Relaxed structures from a DFT study of these cases:
- tricarbonyl(trimethylenemethane)ruthenium adsorbed on a full inhibitor layer of pyrrole (bound by pyrrole → C4H4N* + ½ H2; 3.9 per nm²) on bare TiN(100)
- the reaction Ru(tmm)(CO)3 → Ru(tmm)(CO)2* + CO* (Ru(tmm)(CO)3 = tricarbonyl(trimethylenemethane)ruthenium) at a full inhibitor layer of pyrrole (bound by pyrrole → C4H4N* + ½ H2; 3.9 per nm²) on bare TiN(100)
- the reaction [C4H4N]* + Ru(tmm)(CO)3 → [C4H4N]Ru(tmm)(CO)2* + CO (Ru(tmm)(CO)3 = tricarbonyl(trimethylenemethane)ruthenium) at a full inhibitor layer of pyrrole (bound by pyrrole → C4H4N* + ½ H2; 3.9 per nm²) on bare TiN(100)
- tricarbonyl(trimethylenemethane)ruthenium adsorbed on a full inhibitor layer of pyrrole (bound by pyrrole → C4H4N* + ½ H2; 3.9 per nm²), less one molecule per cell, on bare TiN(100)
- the reaction [C4H4N]* + Ru(tmm)(CO)3 → [C4H4N]Ru(tmm)(CO)2* + CO (Ru(tmm)(CO)3 = tricarbonyl(trimethylenemethane)ruthenium) at a full inhibitor layer of pyrrole (bound by pyrrole → C4H4N* + ½ H2; 3.9 per nm²), less one molecule per cell, on bare TiN(100)
- the reaction Ru(tmm)(CO)3 → Ru(tmm)(CO)2* + CO* (Ru(tmm)(CO)3 = tricarbonyl(trimethylenemethane)ruthenium) at a full inhibitor layer of pyrrole (bound by pyrrole → C4H4N* + ½ H2; 3.9 per nm²), less one molecule per cell, on bare TiN(100)

They can include metastable forms and reference structures, such as a clean host or a free molecule. Learned potentials proposed many of the starting structures, and made any amorphous part.

A slab (C35H34N87O3RuTi80), relaxed in r2SCAN+rVV10 with the first 80 atoms held:
240
Lattice="13.3585 0 0 0 13.3585 0 0 0 27.5" pbc="T T F"
N 0 0 6
N 6.679 0 6
Ti 4.676 0.668 6
Ti 11.355 0.668 6
N 2.672 1.336 6
N 9.351 1.336 6
Ti 0.668 2.004 6
Ti 7.347 2.004 6
N 5.343 2.672 6
N 12.023 2.672 6
Ti 3.34 3.34 6
Ti 10.019 3.34 6
N 1.336 4.008 6
N 8.015 4.008 6
Ti 6.011 4.676 6
Ti 12.691 4.676 6
N 4.008 5.343 6
N 10.687 5.343 6
Ti 2.004 6.011 6
Ti 8.683 6.011 6
N 0 6.679 6
N 6.679 6.679 6
Ti 4.676 7.347 6
Ti 11.355 7.347 6
N 2.672 8.015 6
N 9.351 8.015 6
Ti 0.668 8.683 6
Ti 7.347 8.683 6
N 5.343 9.351 6
N 12.023 9.351 6
Ti 3.34 10.019 6
Ti 10.019 10.019 6
N 1.336 10.687 6
N 8.015 10.687 6
Ti 6.011 11.355 6
Ti 12.691 11.355 6
N 4.008 12.023 6
N 10.687 12.023 6
Ti 2.004 12.691 6
Ti 8.683 12.691 6
Ti 0 0 8.112
Ti 6.679 0 8.112
N 4.676 0.668 8.112
N 11.355 0.668 8.112
Ti 2.672 1.336 8.112
Ti 9.351 1.336 8.112
N 0.668 2.004 8.112
N 7.347 2.004 8.112
Ti 5.343 2.672 8.112
Ti 12.023 2.672 8.112
N 3.34 3.34 8.112
N 10.019 3.34 8.112
Ti 1.336 4.008 8.112
Ti 8.015 4.008 8.112
N 6.011 4.676 8.112
N 12.691 4.676 8.112
Ti 4.008 5.343 8.112
Ti 10.687 5.343 8.112
N 2.004 6.011 8.112
N 8.683 6.011 8.112
Ti 0 6.679 8.112
Ti 6.679 6.679 8.112
N 4.676 7.347 8.112
N 11.355 7.347 8.112
Ti 2.672 8.015 8.112
Ti 9.351 8.015 8.112
N 0.668 8.683 8.112
N 7.347 8.683 8.112
Ti 5.343 9.351 8.112
Ti 12.023 9.351 8.112
N 3.34 10.019 8.112
N 10.019 10.019 8.112
Ti 1.336 10.687 8.112
Ti 8.015 10.687 8.112
N 6.011 11.355 8.112
N 12.691 11.355 8.112
Ti 4.008 12.023 8.112
Ti 10.687 12.023 8.112
N 2.004 12.691 8.112
N 8.683 12.691 8.112
Ti 4.672 0.701 10.241
Ti 11.355 0.659 10.226
Ti 0.68 2.005 10.202
Ti 7.346 1.997 10.23
N 12.025 2.677 10.241
Ti 3.35 3.331 10.229
Ti 10.007 3.32 10.222
N 1.34 4.02 10.248
N 8.013 4.003 10.245
Ti 6.002 4.631 10.234
Ti 12.686 4.699 10.22
N 10.684 5.34 10.239
N 4.014 5.351 10.248
Ti 1.999 6.026 10.198
Ti 8.69 6.021 10.195
N 0.002 6.69 10.245
N 6.676 6.671 10.246
Ti 4.69 7.384 10.244
Ti 11.363 7.357 10.219
Ti 0.666 8.698 10.237
Ti 7.357 8.697 10.248
Ti 3.324 10.017 10.236
N 8.019 10.686 10.233
Ti 6.021 11.311 10.246
Ti 12.705 11.353 10.24
Ti 1.98 12.68 10.225
Ti 8.686 12.687 10.232
N 13.355 0.005 10.254
N 2.668 1.333 10.264
N 9.351 1.329 10.255
N 5.343 2.664 10.261
N 2.673 8.018 10.257
N 9.354 8.012 10.268
N 5.343 9.351 10.266
N 12.019 9.359 10.252
Ti 10.003 10.013 10.262
N 1.334 10.688 10.26
N 4.009 12.027 10.252
N 10.687 12.016 10.259
N 6.673 13.347 10.253
N 0.676 2.08 12.225
Ti 12.039 2.681 12.24
Ti 4.018 5.337 12.243
N 2.042 6.018 12.236
N 8.662 5.964 12.207
Ti 6.69 6.674 12.248
Ti 3.999 12.02 12.242
Ti 6.698 13.356 12.249
N 11.371 0.682 12.307
Ti 2.641 1.366 12.324
N 7.354 1.995 12.337
N 3.321 3.355 12.346
Ti 8.007 3.998 12.256
Ti 1.335 4.051 12.276
N 12.674 4.681 12.337
Ti 10.674 5.324 12.289
N 11.375 7.343 12.283
Ti 2.669 8.006 12.286
N 7.358 8.642 12.335
N 0.666 8.695 12.306
Ti 12.014 9.353 12.317
N 3.331 10.02 12.339
Ti 8.031 10.65 12.341
N 6.004 11.364 12.348
Ti 10.667 12.042 12.291
N 2.004 12.69 12.282
N 8.664 12.674 12.293
Ti 0.003 0.004 12.388
N 4.663 0.653 12.365
Ti 9.38 1.347 12.43
N 10.021 3.33 12.35
N 6.012 4.67 12.368
Ti 13.344 6.679 12.374
N 4.679 7.339 12.388
Ti 9.378 7.973 12.391
N 10.03 10.003 12.369
N 12.686 11.375 12.377
Ti 5.319 2.651 12.479
Ti 5.346 9.356 12.468
Ti 1.312 10.7 12.504
N 0.319 0.623 14.365
N 0.444 6.533 14.415
N 9.444 7.151 14.448
N 9.49 0.924 14.454
N 5.215 2.577 14.532
H 11.354 6.168 14.543
O 11.938 9.136 14.518
N 5.475 9.499 14.531
C 8.299 10.239 14.529
N 1.33 10.818 14.549
H 2.373 0.054 14.606
H 0.24 4.418 14.63
C 10.277 6.046 14.594
H 11.216 13.001 14.597
C 1.638 0.838 14.737
C 0.877 5.277 14.776
H 1.252 8.478 14.827
H 3.413 10.382 14.804
H 5.028 0.479 14.922
H 11.869 1.631 14.892
C 8.23 6.752 14.91
C 1.396 7.409 14.892
H 7.402 7.45 14.948
H 5.854 11.586 14.856
C 10.194 13.18 14.91
C 12.946 1.584 14.995
H 7.619 1.765 15.048
H 5.336 4.665 14.967
H 5.112 7.463 15.034
H 12.73 11.454 15.108
C 8.348 0.985 15.208
C 9.571 4.975 15.15
C 2.535 10.823 15.239
C 5.104 1.469 15.344
C 8.252 5.422 15.341
C 5.703 10.619 15.309
C 5.251 3.666 15.371
H 9.98 4.015 15.433
C 5.325 8.454 15.407
C 0.391 11.315 15.421
C 2.073 5.346 15.478
O 8.628 9.75 15.496
C 1.707 1.895 15.647
C 2.403 6.715 15.554
C 11.718 8.779 15.607
C 0.398 2.363 15.82
H 7.442 4.866 15.788
H 2.618 4.519 15.906
C 9.518 12.589 15.964
H 3.228 7.168 16.08
C 8.328 13.321 16.146
H 2.604 2.221 16.152
H 0.066 3.152 16.476
C 2.351 11.319 16.511
H 9.859 11.741 16.535
C 5.69 10.284 16.644
C 0.975 11.64 16.626
C 5.094 1.846 16.67
C 5.18 3.262 16.689
C 5.458 8.89 16.711
H 7.557 13.154 16.883
O 12.204 5.349 17.228
C 11.816 6.43 17.211
H 3.116 11.423 17.263
Ru 11.359 8.261 17.357
H 5.011 1.185 17.519
H 5.843 10.96 17.472
H 0.482 12.092 17.473
H 5.189 3.904 17.557
H 5.386 8.281 17.6
H 0.355 9.565 17.795
H 11.773 11.065 17.813
C 11.218 10.292 18.327
C 13.132 8.849 18.363
H 10.206 10.54 18.632
H 0.323 8.012 18.779
C 11.932 9.296 19.049
C 11.185 8.222 19.604
H 10.167 8.398 19.936
H 11.712 7.404 20.079

A slab (C35H34N87O3RuTi80), relaxed in r2SCAN+rVV10 with the first 80 atoms held:
240
Lattice="13.3585 0 0 0 13.3585 0 0 0 27.5" pbc="T T F"
N 0 0 6
N 6.679 0 6
Ti 4.676 0.668 6
Ti 11.355 0.668 6
N 2.672 1.336 6
N 9.351 1.336 6
Ti 0.668 2.004 6
Ti 7.347 2.004 6
N 5.343 2.672 6
N 12.023 2.672 6
Ti 3.34 3.34 6
Ti 10.019 3.34 6
N 1.336 4.008 6
N 8.015 4.008 6
Ti 6.011 4.676 6
Ti 12.691 4.676 6
N 4.008 5.343 6
N 10.687 5.343 6
Ti 2.004 6.011 6
Ti 8.683 6.011 6
N 0 6.679 6
N 6.679 6.679 6
Ti 4.676 7.347 6
Ti 11.355 7.347 6
N 2.672 8.015 6
N 9.351 8.015 6
Ti 0.668 8.683 6
Ti 7.347 8.683 6
N 5.343 9.351 6
N 12.023 9.351 6
Ti 3.34 10.019 6
Ti 10.019 10.019 6
N 1.336 10.687 6
N 8.015 10.687 6
Ti 6.011 11.355 6
Ti 12.691 11.355 6
N 4.008 12.023 6
N 10.687 12.023 6
Ti 2.004 12.691 6
Ti 8.683 12.691 6
Ti 0 0 8.112
Ti 6.679 0 8.112
N 4.676 0.668 8.112
N 11.355 0.668 8.112
Ti 2.672 1.336 8.112
Ti 9.351 1.336 8.112
N 0.668 2.004 8.112
N 7.347 2.004 8.112
Ti 5.343 2.672 8.112
Ti 12.023 2.672 8.112
N 3.34 3.34 8.112
N 10.019 3.34 8.112
Ti 1.336 4.008 8.112
Ti 8.015 4.008 8.112
N 6.011 4.676 8.112
N 12.691 4.676 8.112
Ti 4.008 5.343 8.112
Ti 10.687 5.343 8.112
N 2.004 6.011 8.112
N 8.683 6.011 8.112
Ti 0 6.679 8.112
Ti 6.679 6.679 8.112
N 4.676 7.347 8.112
N 11.355 7.347 8.112
Ti 2.672 8.015 8.112
Ti 9.351 8.015 8.112
N 0.668 8.683 8.112
N 7.347 8.683 8.112
Ti 5.343 9.351 8.112
Ti 12.023 9.351 8.112
N 3.34 10.019 8.112
N 10.019 10.019 8.112
Ti 1.336 10.687 8.112
Ti 8.015 10.687 8.112
N 6.011 11.355 8.112
N 12.691 11.355 8.112
Ti 4.008 12.023 8.112
Ti 10.687 12.023 8.112
N 2.004 12.691 8.112
N 8.683 12.691 8.112
Ti 4.69 0.698 10.244
Ti 11.354 0.664 10.225
Ti 0.671 2.002 10.208
Ti 7.348 2.017 10.24
N 12.024 2.67 10.245
Ti 3.351 3.338 10.221
Ti 10.005 3.323 10.231
N 1.337 4.015 10.248
Ti 6.017 4.637 10.238
Ti 12.677 4.683 10.23
N 4.016 5.353 10.245
Ti 1.991 6.02 10.193
Ti 8.693 6.004 10.222
N 6.68 6.672 10.248
Ti 11.371 7.333 10.225
Ti 4.687 7.383 10.236
Ti 0.672 8.695 10.235
Ti 7.338 8.694 10.223
N 12.021 9.351 10.245
Ti 3.326 10.022 10.237
Ti 10.008 10.014 10.224
N 8.016 10.686 10.243
Ti 6.013 11.319 10.246
Ti 12.721 11.355 10.233
N 10.688 12.017 10.244
Ti 1.977 12.679 10.23
Ti 8.67 12.698 10.217
N 13.354 0.004 10.257
N 2.673 1.332 10.254
N 9.348 1.328 10.255
N 5.345 2.671 10.259
N 8.019 4.009 10.26
N 10.684 5.335 10.251
N 0.002 6.683 10.25
N 2.673 8.017 10.253
N 9.354 8.009 10.254
N 5.338 9.354 10.257
N 1.338 10.686 10.261
N 4.008 12.031 10.256
N 6.674 13.355 10.261
N 0.692 2.059 12.249
Ti 4.012 5.341 12.241
N 2.044 6.016 12.22
Ti 6.686 6.684 12.243
Ti 10.67 12.018 12.24
Ti 6.694 0.003 12.286
N 11.338 0.653 12.316
Ti 2.656 1.363 12.266
N 7.347 2.018 12.317
Ti 12.042 2.657 12.269
N 10.028 3.296 12.293
N 3.318 3.359 12.32
Ti 1.339 4.046 12.288
Ti 8.028 4.025 12.335
N 12.671 4.664 12.332
Ti 10.683 5.34 12.324
N 8.689 6.014 12.297
N 11.361 7.335 12.339
Ti 2.666 8.005 12.276
Ti 9.37 8.001 12.273
N 0.66 8.683 12.322
N 7.364 8.661 12.308
Ti 12.023 9.334 12.262
N 3.332 10.021 12.333
N 10.033 10.01 12.314
Ti 8.016 10.668 12.312
Ti 4.003 12.024 12.25
N 2.005 12.708 12.321
N 8.673 12.655 12.273
Ti 13.348 0 12.408
N 4.67 0.665 12.371
Ti 9.36 1.32 12.434
N 6.012 4.687 12.37
Ti 13.345 6.66 12.377
N 4.677 7.341 12.354
N 6.006 11.36 12.372
N 12.683 11.359 12.375
Ti 5.32 2.676 12.472
Ti 5.351 9.353 12.48
Ti 1.316 10.702 12.508
N 0.01 0.625 14.392
N 0.505 6.391 14.414
N 9.146 0.921 14.464
N 5.121 2.703 14.518
N 5.46 9.308 14.51
H 11.808 9.722 14.546
O 8.238 10.473 14.452
N 1.351 10.785 14.532
H 11.503 1.656 14.622
H 0.273 4.266 14.564
H 7.14 1.663 14.661
C 0.939 5.109 14.688
H 12.208 7.909 14.683
C 12.56 1.647 14.848
H 10.414 3.388 14.793
C 9.87 4.313 14.847
H 5.2 7.204 14.786
H 3.399 10.212 14.809
H 1.998 0.045 14.9
H 4.524 0.687 14.933
H 5.629 4.737 14.93
C 10.407 5.594 14.924
C 1.481 7.227 14.899
H 1.344 8.302 14.894
C 1.208 0.772 15.035
C 7.855 0.922 14.966
C 8.465 4.442 14.964
H 11.447 5.879 14.994
C 8.753 9.588 15.035
H 10.865 13.105 14.989
H 7.756 3.646 15.143
C 11.724 8.781 15.096
H 5.759 11.353 15.06
H 12.772 11.476 15.082
C 8.243 5.81 15.214
N 9.396 6.5 15.189
C 9.815 13.302 15.168
C 4.714 1.67 15.337
C 5.307 3.793 15.341
C 2.163 5.133 15.346
C 5.405 8.15 15.261
C 2.517 10.616 15.268
H 7.317 6.319 15.448
C 5.645 10.337 15.406
C 0.393 11.195 15.426
C 2.511 6.492 15.479
H 2.711 4.28 15.718
C 13.221 2.377 15.829
C 1.156 1.835 15.93
C 7.734 0.001 15.993
H 3.361 6.908 15.993
Ru 9.765 8.442 16.043
C 8.988 12.74 16.126
H 12.802 3.18 16.417
H 11 10.955 16.435
C 11.727 8.925 16.527
H 1.951 2.141 16.591
C 4.67 2.09 16.648
C 5.541 8.442 16.599
C 2.281 10.908 16.593
H 6.852 13.199 16.593
C 5.051 3.456 16.653
C 5.698 9.85 16.69
C 0.916 11.274 16.695
H 9.243 11.966 16.829
H 11.987 6.801 16.876
C 10.957 10.033 16.998
C 11.565 7.722 17.258
H 5.528 7.735 17.414
H 3.007 10.838 17.388
H 4.405 1.483 17.501
H 5.137 4.109 17.508
C 8.585 8.232 17.524
H 5.839 10.431 17.589
H 0.383 11.577 17.583
O 9.981 4.838 18.131
H 10.798 10.144 18.064
C 8.856 4.838 18.207
H 11.42 7.779 18.329
O 8.016 8.169 18.517

A slab (C34H34N87O2RuTi80), relaxed in r2SCAN+rVV10 with the first 80 atoms held:
238
Lattice="13.3585 0 0 0 13.3585 0 0 0 27.5" pbc="T T F"
N 0 0 6
N 6.679 0 6
Ti 4.676 0.668 6
Ti 11.355 0.668 6
N 2.672 1.336 6
N 9.351 1.336 6
Ti 0.668 2.004 6
Ti 7.347 2.004 6
N 5.343 2.672 6
N 12.023 2.672 6
Ti 3.34 3.34 6
Ti 10.019 3.34 6
N 1.336 4.008 6
N 8.015 4.008 6
Ti 6.011 4.676 6
Ti 12.691 4.676 6
N 4.008 5.343 6
N 10.687 5.343 6
Ti 2.004 6.011 6
Ti 8.683 6.011 6
N 0 6.679 6
N 6.679 6.679 6
Ti 4.676 7.347 6
Ti 11.355 7.347 6
N 2.672 8.015 6
N 9.351 8.015 6
Ti 0.668 8.683 6
Ti 7.347 8.683 6
N 5.343 9.351 6
N 12.023 9.351 6
Ti 3.34 10.019 6
Ti 10.019 10.019 6
N 1.336 10.687 6
N 8.015 10.687 6
Ti 6.011 11.355 6
Ti 12.691 11.355 6
N 4.008 12.023 6
N 10.687 12.023 6
Ti 2.004 12.691 6
Ti 8.683 12.691 6
Ti 0 0 8.112
Ti 6.679 0 8.112
N 4.676 0.668 8.112
N 11.355 0.668 8.112
Ti 2.672 1.336 8.112
Ti 9.351 1.336 8.112
N 0.668 2.004 8.112
N 7.347 2.004 8.112
Ti 5.343 2.672 8.112
Ti 12.023 2.672 8.112
N 3.34 3.34 8.112
N 10.019 3.34 8.112
Ti 1.336 4.008 8.112
Ti 8.015 4.008 8.112
N 6.011 4.676 8.112
N 12.691 4.676 8.112
Ti 4.008 5.343 8.112
Ti 10.687 5.343 8.112
N 2.004 6.011 8.112
N 8.683 6.011 8.112
Ti 0 6.679 8.112
Ti 6.679 6.679 8.112
N 4.676 7.347 8.112
N 11.355 7.347 8.112
Ti 2.672 8.015 8.112
Ti 9.351 8.015 8.112
N 0.668 8.683 8.112
N 7.347 8.683 8.112
Ti 5.343 9.351 8.112
Ti 12.023 9.351 8.112
N 3.34 10.019 8.112
N 10.019 10.019 8.112
Ti 1.336 10.687 8.112
Ti 8.015 10.687 8.112
N 6.011 11.355 8.112
N 12.691 11.355 8.112
Ti 4.008 12.023 8.112
Ti 10.687 12.023 8.112
N 2.004 12.691 8.112
N 8.683 12.691 8.112
Ti 4.691 0.698 10.245
Ti 11.354 0.663 10.225
Ti 0.672 2.003 10.208
Ti 7.348 2.017 10.24
N 12.023 2.67 10.245
Ti 3.351 3.338 10.221
Ti 10.005 3.324 10.23
N 1.337 4.015 10.248
Ti 6.017 4.637 10.238
Ti 12.677 4.683 10.229
N 4.016 5.353 10.245
Ti 1.991 6.02 10.194
Ti 8.693 6.004 10.221
N 0.002 6.683 10.25
N 6.68 6.672 10.247
Ti 11.371 7.333 10.225
Ti 4.687 7.383 10.236
Ti 0.672 8.696 10.235
Ti 7.338 8.694 10.223
N 12.021 9.352 10.245
Ti 3.326 10.023 10.237
Ti 10.008 10.013 10.224
N 8.015 10.686 10.243
Ti 6.013 11.319 10.246
Ti 12.72 11.355 10.233
N 10.688 12.016 10.245
Ti 1.977 12.678 10.23
Ti 8.67 12.697 10.216
N 13.354 0.004 10.258
N 2.673 1.332 10.255
N 9.348 1.329 10.255
N 5.345 2.671 10.26
N 8.018 4.009 10.259
N 10.684 5.335 10.251
N 2.673 8.018 10.253
N 9.354 8.009 10.255
N 5.338 9.355 10.257
N 1.338 10.687 10.261
N 4.008 12.032 10.256
N 6.674 13.355 10.262
N 0.692 2.06 12.247
Ti 4.011 5.341 12.241
N 2.044 6.016 12.22
Ti 6.685 6.685 12.243
Ti 10.669 12.017 12.241
Ti 6.694 0.003 12.288
N 11.338 0.654 12.315
Ti 2.657 1.363 12.267
N 7.347 2.019 12.317
Ti 12.041 2.657 12.269
N 10.028 3.297 12.294
N 3.318 3.359 12.321
Ti 1.339 4.046 12.288
Ti 8.028 4.025 12.335
N 12.671 4.664 12.331
Ti 10.684 5.339 12.325
N 8.689 6.012 12.294
N 11.361 7.335 12.337
Ti 2.665 8.005 12.276
Ti 9.37 8 12.274
N 0.66 8.684 12.321
N 7.364 8.661 12.308
Ti 12.022 9.335 12.262
N 3.331 10.022 12.333
N 10.033 10.01 12.313
Ti 8.015 10.667 12.313
Ti 4.002 12.024 12.251
N 2.004 12.708 12.321
N 8.672 12.654 12.272
Ti 13.349 0 12.407
N 4.67 0.665 12.372
Ti 9.359 1.319 12.433
N 6.012 4.688 12.368
Ti 13.344 6.66 12.375
N 4.677 7.342 12.355
N 6.006 11.361 12.371
N 12.682 11.36 12.375
Ti 5.321 2.677 12.471
Ti 5.351 9.353 12.48
Ti 1.315 10.703 12.51
N 0.014 0.625 14.391
N 0.499 6.392 14.413
N 9.147 0.917 14.461
N 5.12 2.706 14.518
N 5.457 9.314 14.51
H 11.81 9.732 14.544
O 8.235 10.475 14.452
N 1.347 10.785 14.534
H 11.508 1.657 14.618
H 0.262 4.267 14.561
H 7.139 1.654 14.657
C 0.93 5.109 14.688
H 12.21 7.918 14.672
C 12.563 1.646 14.848
H 10.396 3.382 14.804
H 5.179 7.214 14.794
H 3.394 10.209 14.811
H 2.002 0.045 14.899
H 4.534 0.687 14.936
C 9.856 4.311 14.854
H 5.608 4.745 14.927
C 10.397 5.591 14.908
C 1.476 7.225 14.902
H 1.341 8.3 14.896
C 1.211 0.771 15.035
C 7.854 0.911 14.958
C 8.452 4.446 14.975
H 11.439 5.875 14.976
C 8.752 9.59 15.035
H 10.87 13.111 14.997
C 11.724 8.788 15.087
H 5.763 11.36 15.053
H 12.769 11.481 15.084
H 7.741 3.654 15.157
C 8.235 5.817 15.205
N 9.389 6.504 15.168
C 9.818 13.302 15.169
C 4.715 1.672 15.338
C 5.291 3.8 15.338
C 5.388 8.16 15.266
C 2.513 10.615 15.269
C 2.151 5.129 15.351
H 7.311 6.333 15.435
C 5.642 10.346 15.402
C 0.39 11.199 15.428
C 2.502 6.487 15.485
H 2.695 4.275 15.724
C 13.224 2.373 15.831
C 1.158 1.831 15.933
H 3.351 6.901 16.002
Ru 9.767 8.44 16.034
C 7.734 13.35 15.985
C 8.99 12.738 16.125
H 12.804 3.176 16.419
H 11 10.953 16.449
C 11.728 8.923 16.52
H 1.952 2.136 16.595
C 4.659 2.096 16.647
C 5.027 3.465 16.649
C 5.518 8.457 16.603
C 2.279 10.91 16.594
H 6.851 13.185 16.583
C 5.686 9.865 16.689
C 0.914 11.279 16.696
H 12.002 6.8 16.85
H 9.247 11.967 16.831
C 10.957 10.025 17.002
C 11.57 7.713 17.24
H 5.495 7.755 17.422
H 3.004 10.84 17.389
H 4.392 1.49 17.5
H 5.094 4.124 17.502
C 8.583 8.189 17.504
H 5.825 10.449 17.586
H 0.382 11.586 17.584
H 10.801 10.126 18.07
H 11.428 7.76 18.312
O 8.003 8.084 18.487

A slab (C31H30N86O3RuTi80), relaxed in r2SCAN+rVV10 with the first 80 atoms held:
231
Lattice="13.3585 0 0 0 13.3585 0 0 0 27.5" pbc="T T F"
N 0 0 6
N 6.679 0 6
Ti 4.676 0.668 6
Ti 11.355 0.668 6
N 2.672 1.336 6
N 9.351 1.336 6
Ti 0.668 2.004 6
Ti 7.347 2.004 6
N 5.343 2.672 6
N 12.023 2.672 6
Ti 3.34 3.34 6
Ti 10.019 3.34 6
N 1.336 4.008 6
N 8.015 4.008 6
Ti 6.011 4.676 6
Ti 12.691 4.676 6
N 4.008 5.343 6
N 10.687 5.343 6
Ti 2.004 6.011 6
Ti 8.683 6.011 6
N 0 6.679 6
N 6.679 6.679 6
Ti 4.676 7.347 6
Ti 11.355 7.347 6
N 2.672 8.015 6
N 9.351 8.015 6
Ti 0.668 8.683 6
Ti 7.347 8.683 6
N 5.343 9.351 6
N 12.023 9.351 6
Ti 3.34 10.019 6
Ti 10.019 10.019 6
N 1.336 10.687 6
N 8.015 10.687 6
Ti 6.011 11.355 6
Ti 12.691 11.355 6
N 4.008 12.023 6
N 10.687 12.023 6
Ti 2.004 12.691 6
Ti 8.683 12.691 6
Ti 0 0 8.112
Ti 6.679 0 8.112
N 4.676 0.668 8.112
N 11.355 0.668 8.112
Ti 2.672 1.336 8.112
Ti 9.351 1.336 8.112
N 0.668 2.004 8.112
N 7.347 2.004 8.112
Ti 5.343 2.672 8.112
Ti 12.023 2.672 8.112
N 3.34 3.34 8.112
N 10.019 3.34 8.112
Ti 1.336 4.008 8.112
Ti 8.015 4.008 8.112
N 6.011 4.676 8.112
N 12.691 4.676 8.112
Ti 4.008 5.343 8.112
Ti 10.687 5.343 8.112
N 2.004 6.011 8.112
N 8.683 6.011 8.112
Ti 0 6.679 8.112
Ti 6.679 6.679 8.112
N 4.676 7.347 8.112
N 11.355 7.347 8.112
Ti 2.672 8.015 8.112
Ti 9.351 8.015 8.112
N 0.668 8.683 8.112
N 7.347 8.683 8.112
Ti 5.343 9.351 8.112
Ti 12.023 9.351 8.112
N 3.34 10.019 8.112
N 10.019 10.019 8.112
Ti 1.336 10.687 8.112
Ti 8.015 10.687 8.112
N 6.011 11.355 8.112
N 12.691 11.355 8.112
Ti 4.008 12.023 8.112
Ti 10.687 12.023 8.112
N 2.004 12.691 8.112
N 8.683 12.691 8.112
N 0 0.005 10.247
Ti 4.686 0.702 10.231
Ti 11.343 0.669 10.235
Ti 0.659 2.019 10.247
Ti 7.337 2.002 10.214
N 12.018 2.674 10.239
Ti 3.344 3.336 10.218
Ti 10.014 3.312 10.24
N 8.015 4.009 10.25
Ti 6.002 4.645 10.233
Ti 12.681 4.685 10.221
N 4.012 5.353 10.249
Ti 1.993 6.004 10.2
Ti 8.688 6.032 10.212
Ti 11.357 7.348 10.217
Ti 4.693 7.383 10.241
N 2.677 8.011 10.248
Ti 0.677 8.688 10.228
Ti 7.356 8.679 10.225
N 12.028 9.352 10.242
Ti 3.33 10.019 10.229
Ti 10.017 10.005 10.23
N 8.019 10.692 10.244
Ti 6.001 11.323 10.229
Ti 12.71 11.354 10.23
N 4.011 12.03 10.247
N 10.693 12.016 10.25
Ti 2.001 12.67 10.231
Ti 8.699 12.715 10.229
N 2.666 1.333 10.25
N 9.346 1.335 10.253
N 5.34 2.674 10.252
N 1.331 4.01 10.253
N 10.679 5.339 10.252
N 0 6.682 10.255
N 6.678 6.671 10.251
N 9.356 8.016 10.259
N 5.345 9.352 10.256
N 1.34 10.685 10.257
N 6.678 13.35 10.25
Ti 0.014 0.004 12.245
N 2.041 6.005 12.225
Ti 12.043 9.343 12.242
Ti 8.018 10.678 12.235
Ti 4.005 12.023 12.238
Ti 6.683 0.013 12.261
Ti 2.671 1.354 12.253
N 7.315 2.011 12.281
Ti 12.002 2.676 12.278
N 9.999 3.345 12.345
N 3.316 3.354 12.307
Ti 1.331 4.027 12.306
Ti 8.003 3.985 12.253
N 12.653 4.681 12.293
Ti 4.011 5.338 12.25
Ti 10.661 5.366 12.281
N 8.666 5.982 12.278
Ti 6.699 6.684 12.258
N 11.382 7.356 12.311
Ti 2.673 8.006 12.26
N 0.67 8.66 12.31
N 7.37 8.682 12.318
N 3.337 10.022 12.331
N 6.019 11.367 12.342
N 12.697 11.358 12.338
Ti 10.691 12.018 12.288
N 8.685 12.672 12.324
N 4.673 0.662 12.355
N 11.358 0.664 12.353
Ti 9.349 1.311 12.426
N 0.667 2.011 12.394
N 6.013 4.678 12.368
Ti 0.001 6.669 12.394
N 4.681 7.344 12.373
Ti 9.381 8.034 12.432
N 10.027 10.015 12.364
N 2.01 12.7 12.374
Ti 5.33 2.67 12.471
Ti 5.346 9.366 12.457
Ti 1.334 10.696 12.459
N 8.965 1.283 14.45
N 0.513 6.28 14.431
N 5.078 2.698 14.511
O 11.83 2.773 14.539
N 9.457 7.553 14.451
N 5.444 9.478 14.5
N 1.191 10.498 14.509
H 0.023 4.202 14.572
C 0.799 4.94 14.664
H 11.336 6.534 14.698
H 12.439 10.125 14.702
O 10.834 12.027 14.665
H 8.203 12.665 14.78
H 4.172 0.786 14.855
H 9.309 3.349 14.852
C 10.269 6.514 14.878
C 1.591 6.969 14.908
H 4.726 7.53 14.94
H 1.606 8.051 14.891
H 7.441 8.075 14.916
H 6.196 11.452 14.869
H 5.843 4.634 14.985
C 8.176 0.342 15.083
C 8.24 7.361 15.05
H 3.243 10.62 15.132
C 8.797 2.45 15.155
C 0.056 10.083 15.17
C 4.402 1.761 15.261
C 5.302 3.77 15.341
C 2.036 4.8 15.282
C 5.091 8.457 15.348
C 5.892 10.51 15.298
C 11.861 1.958 15.366
C 2.547 6.103 15.437
C 2.226 10.383 15.412
H 1.372 1.109 15.483
C 11.328 12.68 15.483
H 2.495 3.88 15.617
H 1.137 12.641 15.659
C 9.566 5.701 15.759
C 8.264 6.23 15.857
H 3.459 6.375 15.94
C 0.934 0.28 16.032
C 7.554 0.902 16.187
C 7.953 2.253 16.232
H 9.97 4.863 16.307
H 7.455 5.872 16.476
C 0.36 9.71 16.463
Ru 12.152 0.608 16.613
C 4.218 2.225 16.551
C 4.801 3.514 16.602
C 1.754 9.915 16.621
C 5.822 10.142 16.628
C 5.31 8.823 16.66
H 6.899 0.393 16.877
H 7.653 2.995 16.954
H 13.022 9.33 17.195
H 0.712 2.628 17.267
C 0.705 0.462 17.434
H 3.742 1.688 17.358
H 4.847 4.175 17.455
H 5.124 8.217 17.534
H 2.351 9.725 17.5
H 6.104 10.753 17.472
H 0.173 11.747 17.749
C 10.682 0.886 17.85
C 0.301 1.782 17.805
C 0.008 12.761 18.086
O 9.889 1.046 18.65
H 13.35 1.969 18.826
H 13.053 12.903 19.113
